Relaxed structures from a DFT study of these cases:
- an O vacancy with added 2 F near the interface of SiO2 on the polar faces of 4H-SiC
- an O vacancy near the interface of SiO2 on the polar faces of 4H-SiC

They can include metastable forms and reference structures, such as a clean host or a free molecule. Learned potentials proposed many of the starting structures, and made any amorphous part.

A periodic cell (C91F2H8O62Si120), relaxed in r2SCAN:
283
Lattice="11.0972 0 0 -0.4268 11.089 0 -0.8096 0.6209 25.9901" pbc="T T T"
C 4.053 4.616 0.501
C 4.921 1.62 0.645
C 3.167 7.609 0.628
C 7.957 1.021 0.727
C 0.966 5.285 0.723
C 6.153 6.842 0.692
C 8.275 9.001 0.701
C 10.845 0.09 0.756
C 1.881 2.363 0.756
C 10.011 3.032 0.778
C 7.029 3.87 0.768
C 9.176 6.045 0.825
C 0.18 8.268 0.801
C 5.299 9.797 0.781
C 2.311 10.541 0.758
Si 3.619 2.881 1.234
Si 2.75 5.835 1.166
Si 6.591 2.154 1.337
Si 5.734 5.109 1.285
Si 4.875 8.065 1.329
Si 1.892 8.799 1.342
Si 7.032 10.3 1.261
Si 1.454 0.642 1.375
Si 0.602 3.56 1.377
Si 8.734 4.294 1.388
Si -0.229 6.565 1.435
Si 7.848 7.299 1.353
Si 9.981 9.477 1.373
Si 4.029 11.024 1.358
Si 9.63 1.344 1.486
C 2.754 5.822 3.121
C 6.597 2.129 3.227
C 3.622 2.878 3.16
C 5.731 5.09 3.187
C 7.878 7.297 3.233
C 4.882 8.05 3.213
C 1.909 8.784 3.229
C 7.038 10.29 3.184
C 4.038 11.015 3.237
C 1.472 0.647 3.255
C 9.606 1.366 3.322
C 0.623 3.588 3.256
C 8.739 4.332 3.259
C -0.217 6.55 3.286
C 10.005 9.499 3.254
Si 5.314 3.365 3.836
Si 2.345 4.105 3.818
Si 7.442 5.571 3.849
Si 4.454 6.319 3.818
Si 1.503 7.051 3.848
Si 6.596 8.55 3.832
Si 6.176 0.407 3.853
Si 3.189 1.158 3.852
Si 0.215 1.874 3.914
Si 8.302 2.609 3.884
Si 10.45 4.821 3.887
Si 9.587 7.782 3.883
Si 3.612 9.286 3.861
Si 0.625 10.005 3.876
Si 8.732 10.729 3.891
C 6.182 0.395 5.748
C 5.324 3.359 5.738
C 2.355 4.104 5.731
C 7.453 5.571 5.739
C 4.466 6.321 5.724
C 1.507 7.052 5.745
C 6.602 8.542 5.731
C 3.197 1.151 5.756
C 0.214 1.874 5.789
C 8.308 2.607 5.764
C 10.455 4.826 5.765
C 9.598 7.784 5.764
C 3.621 9.282 5.756
C 0.637 10.008 5.769
C 8.737 10.731 5.772
Si 1.497 0.646 6.402
Si 9.593 1.372 6.38
Si 6.597 2.116 6.373
Si 3.626 2.871 6.384
Si 0.654 3.606 6.378
Si 8.74 4.337 6.367
Si 5.742 5.088 6.357
Si 2.777 5.822 6.38
Si -0.202 6.555 6.367
Si 7.877 7.302 6.355
Si 4.898 8.044 6.367
Si 1.923 8.777 6.388
Si 10.027 9.509 6.39
Si 7.028 10.255 6.389
Si 4.05 11.005 6.387
C 9.598 1.368 8.25
C 8.75 4.335 8.243
C 5.745 5.091 8.242
C -0.19 6.559 8.242
C 7.882 7.305 8.228
C 1.503 0.647 8.293
C 6.598 2.107 8.257
C 3.633 2.864 8.286
C 0.665 3.605 8.256
C 2.78 5.82 8.28
C 4.906 8.042 8.264
C 1.932 8.778 8.28
C 10.037 9.512 8.271
C 7.034 10.256 8.28
C 4.056 11.001 8.285
Si 10.06 3.084 8.845
Si 7.013 3.84 8.836
Si 9.185 6.091 8.822
Si 7.894 0.898 8.904
Si 4.902 1.63 8.943
Si 1.931 2.379 8.927
Si 4.055 4.587 8.922
Si 1.075 5.323 8.91
Si 6.185 6.81 8.888
Si 3.211 7.544 8.919
Si 0.225 8.277 8.897
Si 8.325 9.017 8.884
Si 5.326 9.762 8.919
Si 2.359 10.503 8.926
Si -0.641 11.242 8.902
C 10.075 3.071 10.704
C 7.01 3.834 10.687
C 9.193 6.094 10.67
C 7.9 0.901 10.807
C 1.934 2.386 10.835
C 4.064 4.587 10.832
C 1.08 5.317 10.819
C 6.192 6.81 10.787
C 3.222 7.545 10.827
C 0.234 8.269 10.786
C 8.338 9.008 10.765
C 5.334 9.761 10.826
C 2.367 10.506 10.826
C -0.639 11.248 10.792
C 4.904 1.631 10.88
Si 8.76 4.333 11.103
Si 1.498 0.653 11.418
Si 9.609 1.399 11.436
Si 6.632 2.151 11.442
Si 5.795 5.076 11.401
Si -0.225 6.537 11.397
Si 7.915 7.273 11.383
Si 1.932 8.778 11.433
Si 10.05 9.51 11.382
Si 7.067 10.238 11.39
Si 3.624 2.881 11.518
Si 0.627 3.597 11.455
Si 2.791 5.822 11.463
Si 4.928 8.039 11.473
Si 4.065 10.982 11.515
C 8.77 4.32 12.828
C 10.066 9.515 13.244
C 7.095 10.216 13.239
C 1.502 0.654 13.273
C 5.841 5.068 13.286
C -0.247 6.507 13.3
C 7.939 7.24 13.28
C 1.923 8.783 13.311
C 9.601 1.421 13.397
C 6.649 2.176 13.374
C 0.585 3.598 13.406
C 2.811 5.84 13.37
C 4.951 8.036 13.424
C 3.606 2.907 13.49
C 4.095 10.977 13.505
Si 7.666 5.414 13.807
Si 6.328 0.401 13.899
Si 8.389 2.856 13.874
Si 10.227 4.769 13.855
Si 1.453 7.056 13.906
Si 9.634 7.781 13.85
Si 6.708 8.501 13.944
Si 0.648 10.021 13.894
Si 8.787 10.732 13.897
Si 3.171 1.143 14.016
Si 0.225 1.847 13.983
Si 5.372 3.404 13.988
Si 4.579 6.284 13.95
Si 2.256 4.181 14.052
Si 3.597 9.199 14.074
C 8.754 4.378 15.154
F 7.031 0.367 15.365
H 1.282 7.14 15.35
O 9.57 7.886 15.486
O 0.658 10.187 15.542
O 8.881 10.459 15.519
O 2.801 1.088 15.615
O 5.542 3.676 15.613
O 4.78 6.171 15.593
O 7.038 8.572 15.576
O 0.301 1.626 15.652
O 1.937 4.502 15.655
O 3.347 8.942 15.694
F 5.098 1.178 16.026
Si 8.544 8.989 16.117
Si 1.413 0.542 16.244
H 8.738 4.42 16.241
Si 5.133 4.911 16.567
H 10.139 1.814 16.999
Si 2.341 5.144 17.097
O 2.445 6.758 17.118
Si 3.013 8.278 17.156
Si 5.923 0.965 17.361
O 3.8 4.52 17.402
O 7.144 2.005 17.452
O 5.9 10.504 17.611
O 8.775 8.989 17.693
O 1.539 0.429 17.849
O 6.151 5.263 17.769
O 9.759 1.616 17.866
O 4.411 8.295 17.955
O 1.945 9.113 18.045
O 1.387 4.653 18.309
O 4.755 1.392 18.375
Si 8.412 2.262 18.433
Si 5.504 9.276 18.605
O 8.575 3.864 18.669
O 8.792 6.565 18.773
Si 8.312 8.104 18.958
O 6.709 8.286 19.016
Si 1.404 10.34 18.956
O 2.736 2.655 19.396
Si 5.688 5.16 19.361
Si 4.304 2.351 19.577
Si 8.515 5.193 19.597
O 5.198 3.663 19.719
Si 1.666 3.812 19.675
H 4.668 6.144 19.71
O 0.002 10.063 19.697
O 8.043 1.471 19.803
O 4.963 9.998 19.927
O 0.271 3.173 20.184
O 7.037 5.372 20.233
O 2.465 10.629 20.174
O 8.953 8.698 20.305
O 9.585 5.018 20.792
Si 3.955 10.885 20.805
O 4.545 1.415 20.869
O 2.276 4.733 20.887
Si 10.022 9.769 20.861
Si 8.572 1.215 21.307
O 9.223 11.091 21.346
Si -0.71 3.729 21.359
O 9.346 2.572 21.763
O 0.983 6.77 21.795
O -0.316 9.087 22.121
O 7.264 0.905 22.225
Si 1.546 5.306 22.217
O 4.487 10.539 22.306
O 0.284 4.296 22.537
Si 0.126 7.703 22.798
Si 5.567 11.469 23.108
O 9.91 6.844 23.238
O 2.475 5.514 23.527
O 5.176 1.52 23.872
O 8.824 4.452 24.099
O 1.094 7.962 24.077
O 4.071 3.686 24.205
O 9.765 2.014 24.311
O 5.052 5.972 24.299
O 3.914 8.159 24.267
O 6.661 8.227 24.267
O 2.398 10.119 24.343
O 8.698 10.353 24.329
O 6.155 10.637 24.349
O -0.011 11.204 24.334
O 2.577 1.586 24.376
Si 9.567 5.875 24.48
Si 3.648 5.163 24.601
Si 4.037 2.196 24.756
Si 5.305 7.493 24.813
Si 2.429 8.561 24.773
Si 7.312 9.641 24.841
Si 1.485 11.306 24.908
Si 9.623 11.604 24.882
Si 8.796 3.106 25.04
O 7.444 2.124 25.318
O -0.109 5.663 25.281
O 8.517 6.743 25.367
H 0.993 2.995 25.651
H 6.254 4.48 25.663
H -0.645 8.843 25.696
H 4.454 10.429 25.68

A periodic cell (C91F2H8O62Si120, charge +2), relaxed in r2SCAN:
283
Lattice="11.0972 0 0 -0.4268 11.089 0 -0.8096 0.6209 25.9901" pbc="T T T"
C 4.069 4.637 0.483
C 4.945 1.634 0.622
C 3.181 7.631 0.611
C 7.977 1.049 0.71
C 1.892 2.383 0.75
C 0.977 5.298 0.705
C 6.171 6.865 0.688
C 8.289 9.032 0.691
C 2.332 10.564 0.749
C 10.868 0.1 0.778
C 10.017 3.054 0.787
C 7.039 3.891 0.767
C 9.2 6.064 0.789
C 0.197 8.29 0.796
C 5.318 9.819 0.764
Si 3.634 2.902 1.212
Si 2.767 5.865 1.155
Si 6.596 2.178 1.333
Si 5.741 5.135 1.279
Si 7.857 7.337 1.342
Si 4.886 8.092 1.317
Si 1.91 8.827 1.332
Si 7.04 10.329 1.253
Si 4.044 11.049 1.345
Si 1.47 0.661 1.376
Si 0.607 3.577 1.377
Si 8.74 4.317 1.383
Si -0.215 6.601 1.435
Si 9.989 9.499 1.38
Si 9.645 1.364 1.489
C 3.629 2.896 3.149
C 2.757 5.842 3.114
C 6.603 2.148 3.222
C 5.734 5.11 3.183
C 7.886 7.316 3.224
C 4.887 8.072 3.204
C 1.914 8.805 3.224
C 7.045 10.312 3.179
C 4.046 11.035 3.229
C 1.479 0.667 3.257
C 9.609 1.385 3.325
C 0.627 3.608 3.255
C 8.741 4.357 3.255
C -0.213 6.569 3.281
C 10.009 9.515 3.26
Si 3.193 1.179 3.849
Si 5.313 3.387 3.832
Si 2.348 4.125 3.812
Si 7.44 5.594 3.848
Si 4.454 6.342 3.815
Si 1.507 7.076 3.847
Si 6.596 8.574 3.828
Si 6.176 0.429 3.854
Si 0.217 1.894 3.916
Si 8.303 2.632 3.883
Si 10.45 4.842 3.887
Si 9.586 7.806 3.89
Si 3.614 9.309 3.858
Si 0.627 10.027 3.878
Si 8.731 10.751 3.895
C 6.176 0.412 5.748
C 5.318 3.376 5.735
C 2.35 4.121 5.727
C 7.446 5.592 5.74
C 4.458 6.339 5.72
C 1.499 7.069 5.742
C 6.596 8.561 5.728
C 3.191 1.168 5.754
C 0.207 1.893 5.791
C 8.302 2.627 5.764
C 10.448 4.845 5.765
C 9.59 7.801 5.769
C 3.614 9.3 5.753
C 0.628 10.025 5.772
C 8.73 10.749 5.776
Si 1.49 0.662 6.403
Si 9.586 1.39 6.386
Si 6.592 2.131 6.376
Si 3.619 2.886 6.385
Si 0.646 3.623 6.381
Si 8.733 4.355 6.37
Si 5.735 5.105 6.358
Si 2.769 5.837 6.381
Si -0.209 6.572 6.373
Si 7.87 7.321 6.364
Si 4.891 8.06 6.37
Si 1.915 8.792 6.39
Si 10.019 9.526 6.4
Si 7.022 10.272 6.396
Si 4.044 11.02 6.389
C 8.731 4.354 8.247
C 5.726 5.108 8.241
C -0.21 6.578 8.248
C 7.862 7.328 8.238
C 1.482 0.665 8.293
C 9.579 1.386 8.259
C 6.582 2.122 8.259
C 3.615 2.881 8.284
C 0.646 3.624 8.26
C 2.761 5.837 8.279
C 4.888 8.059 8.265
C 1.91 8.792 8.281
C 10.014 9.531 8.283
C 7.016 10.274 8.287
C 4.037 11.016 8.286
Si 6.993 3.852 8.841
Si 9.166 6.109 8.832
Si 7.877 0.911 8.922
Si 4.885 1.643 8.946
Si 1.914 2.393 8.932
Si 10.041 3.1 8.857
Si 4.036 4.601 8.926
Si 1.056 5.341 8.92
Si 6.166 6.824 8.897
Si 3.192 7.558 8.924
Si 0.203 8.294 8.911
Si 8.301 9.039 8.911
Si 5.311 9.775 8.929
Si 2.337 10.515 8.923
Si -0.659 11.259 8.918
C 10.048 3.086 10.718
C 6.978 3.846 10.689
C 9.159 6.115 10.678
C 7.875 0.917 10.829
C 1.905 2.403 10.833
C 4.034 4.603 10.831
C 1.047 5.338 10.826
C 6.163 6.824 10.793
C 3.19 7.56 10.827
C 0.192 8.29 10.799
C 8.296 9.037 10.802
C 5.307 9.775 10.832
C 2.329 10.517 10.81
C -0.669 11.268 10.807
C 4.876 1.643 10.874
Si 8.72 4.356 11.113
Si 1.47 0.671 11.426
Si 5.762 5.09 11.412
Si -0.267 6.559 11.419
Si 7.877 7.295 11.407
Si 1.893 8.796 11.438
Si 10.009 9.537 11.42
Si 7.018 10.273 11.448
Si 9.581 1.42 11.473
Si 6.599 2.167 11.459
Si 3.594 2.897 11.52
Si 0.596 3.618 11.47
Si 2.756 5.84 11.475
Si 4.893 8.054 11.486
Si 4.018 10.992 11.5
C 8.739 4.322 12.835
C 1.483 0.664 13.276
C 5.812 5.067 13.29
C -0.297 6.527 13.317
C 7.899 7.257 13.297
C 1.876 8.789 13.305
C 10.014 9.547 13.287
C 7.022 10.264 13.329
C 9.582 1.44 13.442
C 6.615 2.176 13.384
C 0.556 3.613 13.404
C 2.774 5.848 13.374
C 4.91 8.039 13.422
C 4.024 10.968 13.43
C 3.575 2.91 13.474
Si 7.628 5.428 13.823
Si 6.182 0.426 13.928
Si 8.35 2.871 13.903
Si 10.187 4.785 13.872
Si 1.408 7.068 13.916
Si 9.584 7.812 13.896
Si 0.615 10.038 13.913
Si 3.162 1.14 13.996
Si 0.229 1.862 14.003
Si 5.333 3.405 14
Si 4.542 6.284 13.96
Si 6.65 8.512 13.978
Si 8.725 10.768 13.958
Si 2.226 4.185 14.06
Si 3.546 9.197 14.076
C 8.707 4.403 15.162
H 1.225 7.155 15.353
F 6.171 0.504 15.52
O 9.507 7.957 15.525
O 2.972 1.01 15.625
O 0.46 1.653 15.648
O 5.466 3.604 15.627
O 4.758 6.131 15.582
O 6.964 8.543 15.597
O 0.671 10.207 15.552
O 8.709 10.516 15.582
O 1.918 4.457 15.658
O 3.298 8.905 15.681
H 8.684 4.454 16.247
Si 8.438 9.015 16.175
Si 1.542 0.532 16.262
Si 5.107 4.878 16.575
H 10.478 1.918 16.963
Si 2.291 5.111 17.11
O 2.308 6.723 17.07
Si 2.995 8.191 17.137
O 3.773 4.551 17.423
O 7.543 1.667 17.542
O 5.895 10.202 17.606
O 6.178 5.211 17.725
O 8.636 9.009 17.749
O 4.442 7.988 17.815
O 10.168 1.794 17.871
O 1.221 11.477 17.855
Si 6.409 0.659 18.091
O 4.964 1.4 18.087
O 2.042 9.078 18.095
O 1.357 4.59 18.32
Si 8.771 2.356 18.388
O 8.733 3.985 18.357
Si 5.43 8.982 18.599
O 8.905 6.602 18.81
Si 8.278 8.077 19.024
Si 1.407 10.285 18.979
O 6.663 8.079 19.12
O 2.839 2.632 19.221
Si 5.802 5.049 19.337
Si 4.394 2.257 19.359
Si 8.661 5.15 19.491
O 5.313 3.537 19.622
O -0.055 9.997 19.598
F 6.377 11.456 19.618
Si 1.758 3.737 19.654
H 4.8 6.011 19.78
O 4.615 9.627 19.82
O 8.563 1.942 19.916
O 7.187 5.212 20.153
O 0.442 3.038 20.278
O 2.342 10.592 20.286
O 8.88 8.74 20.354
O 4.566 1.267 20.616
O 9.718 4.873 20.678
Si 3.917 10.754 20.734
O 2.379 4.703 20.837
Si 10.023 9.772 20.834
Si 8.758 1.334 21.382
Si -0.555 3.679 21.396
O 9.287 11.114 21.353
O 1.078 6.796 21.738
O 9.593 2.563 22.045
Si 1.661 5.335 22.149
O -0.273 9.084 22.07
O 7.367 1.035 22.198
O 4.632 10.543 22.19
O 0.403 4.361 22.539
Si 0.189 7.706 22.737
Si 5.652 11.521 23.011
O 9.975 6.836 23.193
O 2.579 5.569 23.471
O 5.183 1.521 23.785
O 1.131 7.976 24.042
O 8.842 4.482 24.114
O 4.131 3.707 24.204
O 5.119 5.991 24.31
O 3.947 8.177 24.261
O 6.699 8.255 24.28
O 2.439 10.144 24.334
O 8.745 10.368 24.341
O 6.212 10.689 24.281
O 0.019 11.219 24.336
O 2.603 1.615 24.367
O 9.809 2.039 24.416
Si 9.608 5.899 24.441
Si 3.705 5.189 24.568
Si 4.08 2.204 24.709
Si 2.455 8.58 24.742
Si 5.338 7.52 24.801
Si 7.336 9.685 24.815
Si 1.518 11.33 24.889
Si 9.662 11.612 24.902
Si 8.806 3.138 25.047
O 7.433 2.168 25.317
O -0.083 5.708 25.284
O 8.581 6.787 25.357
H 0.994 3.011 25.645
H 6.263 4.498 25.662
H -0.636 8.863 25.691
H 4.481 10.454 25.66

A periodic cell (C91F2H8O62Si120), relaxed in r2SCAN:
283
Lattice="11.0972 0 0 -0.4268 11.089 0 -0.8096 0.6209 25.9901" pbc="T T T"
C 4.068 4.632 0.486
C 4.944 1.629 0.625
C 3.176 7.625 0.618
C 7.97 1.042 0.726
C 0.98 5.299 0.724
C 6.164 6.861 0.693
C 8.282 9.027 0.695
C 10.863 0.096 0.783
C 1.89 2.376 0.754
C 10.017 3.052 0.793
C 7.039 3.889 0.773
C 9.19 6.066 0.809
C 0.189 8.284 0.802
C 5.315 9.813 0.77
C 2.328 10.557 0.754
Si 3.633 2.893 1.215
Si 2.762 5.85 1.16
Si 6.603 2.172 1.338
Si 5.743 5.127 1.283
Si 7.859 7.32 1.344
Si 4.884 8.083 1.323
Si 1.902 8.815 1.336
Si 7.042 10.321 1.261
Si 4.044 11.04 1.35
Si 1.469 0.655 1.381
Si 0.612 3.575 1.379
Si 8.742 4.317 1.388
Si -0.219 6.581 1.432
Si 9.989 9.489 1.382
Si 9.642 1.359 1.492
C 2.756 5.839 3.118
C 6.598 2.147 3.227
C 3.625 2.893 3.15
C 5.731 5.108 3.187
C 7.879 7.315 3.228
C 4.882 8.069 3.208
C 1.909 8.8 3.226
C 7.039 10.308 3.184
C 4.041 11.032 3.232
C 1.475 0.663 3.259
C 9.605 1.382 3.327
C 0.624 3.604 3.258
C 8.738 4.354 3.26
C -0.217 6.566 3.286
C 10.003 9.512 3.262
Si 3.191 1.174 3.849
Si 5.313 3.382 3.833
Si 2.346 4.12 3.813
Si 7.44 5.59 3.848
Si 4.452 6.337 3.816
Si 1.501 7.066 3.845
Si 6.595 8.567 3.829
Si 6.175 0.425 3.853
Si 0.214 1.89 3.915
Si 8.301 2.628 3.884
Si 10.449 4.838 3.887
Si 9.584 7.797 3.887
Si 3.611 9.303 3.857
Si 0.623 10.02 3.877
Si 8.729 10.745 3.894
C 6.172 0.411 5.748
C 5.314 3.375 5.737
C 2.345 4.119 5.728
C 7.442 5.59 5.742
C 4.455 6.338 5.723
C 1.495 7.067 5.743
C 6.591 8.56 5.731
C 3.187 1.167 5.755
C 0.202 1.891 5.791
C 8.298 2.625 5.766
C 10.444 4.843 5.767
C 9.585 7.8 5.769
C 3.609 9.298 5.754
C 0.623 10.023 5.772
C 8.725 10.748 5.776
Si 1.483 0.662 6.4
Si 9.58 1.389 6.383
Si 6.586 2.132 6.373
Si 3.614 2.887 6.382
Si 0.641 3.622 6.377
Si 8.728 4.355 6.369
Si 5.729 5.105 6.356
Si 2.764 5.837 6.378
Si -0.215 6.572 6.37
Si 7.864 7.321 6.361
Si 4.885 8.061 6.367
Si 1.909 8.791 6.386
Si 10.011 9.525 6.396
Si 7.016 10.271 6.392
Si 4.039 11.02 6.386
C 8.729 4.352 8.246
C 5.724 5.106 8.242
C -0.214 6.576 8.246
C 7.859 7.326 8.238
C 1.479 0.663 8.291
C 9.576 1.385 8.256
C 6.579 2.122 8.258
C 3.613 2.88 8.283
C 0.643 3.622 8.257
C 2.758 5.835 8.278
C 4.885 8.057 8.265
C 1.906 8.791 8.279
C 10.011 9.529 8.282
C 7.013 10.273 8.286
C 4.034 11.014 8.284
Si 10.036 3.1 8.849
Si 6.989 3.854 8.836
Si 9.16 6.108 8.827
Si 7.872 0.912 8.914
Si 4.88 1.645 8.938
Si 1.908 2.395 8.923
Si 4.031 4.602 8.919
Si 1.05 5.341 8.911
Si 6.161 6.825 8.891
Si 3.186 7.559 8.917
Si 0.196 8.295 8.903
Si 8.296 9.039 8.903
Si 5.306 9.777 8.922
Si 2.332 10.517 8.916
Si -0.665 11.259 8.909
C 10.044 3.088 10.71
C 6.977 3.846 10.688
C 9.156 6.113 10.676
C 7.873 0.916 10.826
C 1.903 2.401 10.83
C 4.032 4.602 10.829
C 1.044 5.337 10.822
C 6.16 6.822 10.792
C 3.187 7.559 10.824
C 0.19 8.289 10.796
C 8.294 9.037 10.799
C 5.305 9.774 10.83
C 2.326 10.516 10.807
C -0.671 11.266 10.804
C 4.875 1.642 10.871
Si 8.726 4.348 11.105
Si 1.471 0.667 11.414
Si 6.6 2.163 11.447
Si 5.763 5.085 11.402
Si -0.267 6.556 11.405
Si 7.878 7.291 11.396
Si 1.893 8.792 11.425
Si 10.01 9.534 11.407
Si 7.019 10.27 11.436
Si 9.582 1.418 11.455
Si 3.594 2.893 11.505
Si 0.596 3.614 11.453
Si 2.756 5.835 11.46
Si 4.893 8.05 11.472
Si 4.019 10.989 11.486
C 8.728 4.331 12.829
C 1.478 0.664 13.271
C 5.804 5.07 13.288
C -0.301 6.528 13.309
C 7.893 7.262 13.293
C 1.873 8.79 13.299
C 10.01 9.549 13.281
C 7.018 10.267 13.325
C 9.578 1.443 13.436
C 6.611 2.178 13.38
C 0.551 3.614 13.398
C 2.769 5.848 13.367
C 4.905 8.04 13.419
C 4.021 10.97 13.426
C 3.57 2.91 13.469
Si 7.626 5.429 13.809
Si 6.181 0.427 13.916
Si 8.35 2.872 13.887
Si 10.185 4.784 13.855
Si 4.537 6.283 13.944
Si 1.406 7.066 13.898
Si 9.582 7.81 13.879
Si 0.613 10.036 13.897
Si 8.724 10.768 13.942
Si 3.16 1.139 13.982
Si 0.226 1.862 13.985
Si 5.33 3.404 13.983
Si 2.225 4.182 14.04
Si 6.647 8.511 13.963
Si 3.545 9.197 14.058
C 8.71 4.401 15.154
H 1.227 7.153 15.338
F 6.17 0.505 15.515
O 9.506 7.954 15.515
O 0.669 10.203 15.544
O 2.969 1.011 15.618
O 0.453 1.65 15.641
O 5.455 3.601 15.621
O 4.743 6.133 15.577
O 6.959 8.544 15.591
O 8.708 10.516 15.574
O 1.926 4.453 15.65
O 3.298 8.909 15.675
Si 1.538 0.529 16.242
H 8.693 4.452 16.238
Si 8.436 9.012 16.154
Si 5.1 4.878 16.557
H 10.471 1.903 16.932
Si 2.292 5.111 17.094
O 2.304 6.723 17.071
Si 2.992 8.191 17.119
O 3.773 4.557 17.426
O 7.535 1.671 17.535
O 5.883 10.205 17.6
O 6.173 5.21 17.713
O 8.633 9.003 17.734
O 10.166 1.802 17.846
O 4.434 7.989 17.812
O 1.215 11.472 17.842
Si 6.394 0.665 18.068
O 4.949 1.408 18.066
O 2.04 9.074 18.09
O 1.353 4.596 18.308
Si 8.77 2.346 18.38
O 8.722 3.976 18.374
Si 5.423 8.984 18.59
O 8.895 6.597 18.811
Si 8.274 8.078 19.01
Si 1.403 10.284 18.965
O 6.658 8.083 19.112
O 2.824 2.633 19.21
Si 4.38 2.259 19.342
Si 5.789 5.049 19.32
Si 8.648 5.147 19.497
O 5.301 3.537 19.611
Si 1.749 3.744 19.642
O -0.054 9.994 19.597
F 6.35 11.474 19.602
H 4.787 6.01 19.765
O 4.612 9.627 19.817
O 8.581 1.902 19.902
O 7.168 5.213 20.148
O 0.427 3.049 20.26
O 8.876 8.742 20.34
O 2.34 10.592 20.274
O 4.553 1.271 20.599
O 9.701 4.874 20.688
Si 3.914 10.758 20.729
O 2.375 4.7 20.828
Si 10.027 9.76 20.836
Si 8.761 1.319 21.381
Si -0.56 3.679 21.395
O 9.294 11.101 21.361
O 1.072 6.782 21.738
O 9.59 2.556 22.031
O -0.275 9.06 22.062
O 7.363 1.027 22.183
Si 1.664 5.326 22.154
O 4.63 10.551 22.18
O 0.409 4.344 22.53
Si 0.185 7.686 22.75
Si 5.651 11.522 23.018
O 9.974 6.818 23.2
O 2.588 5.559 23.464
O 5.179 1.528 23.773
O 1.133 7.962 24.041
O 8.848 4.471 24.111
O 4.12 3.7 24.203
O 5.112 5.989 24.308
O 3.939 8.169 24.263
O 6.679 8.263 24.275
O 2.422 10.132 24.333
O 8.737 10.37 24.341
O 6.212 10.691 24.277
O 0.013 11.22 24.339
O 2.609 1.599 24.365
O 9.804 2.036 24.411
Si 9.607 5.891 24.468
Si 3.702 5.182 24.584
Si 4.08 2.199 24.722
Si 5.332 7.516 24.815
Si 2.45 8.572 24.76
Si 7.331 9.682 24.829
Si 1.512 11.323 24.902
Si 9.656 11.613 24.915
Si 8.804 3.135 25.059
O 7.432 2.17 25.316
O -0.077 5.679 25.281
O 8.562 6.776 25.351
H 0.991 3.003 25.649
H 6.264 4.497 25.669
H -0.645 8.858 25.697
H 4.476 10.448 25.666
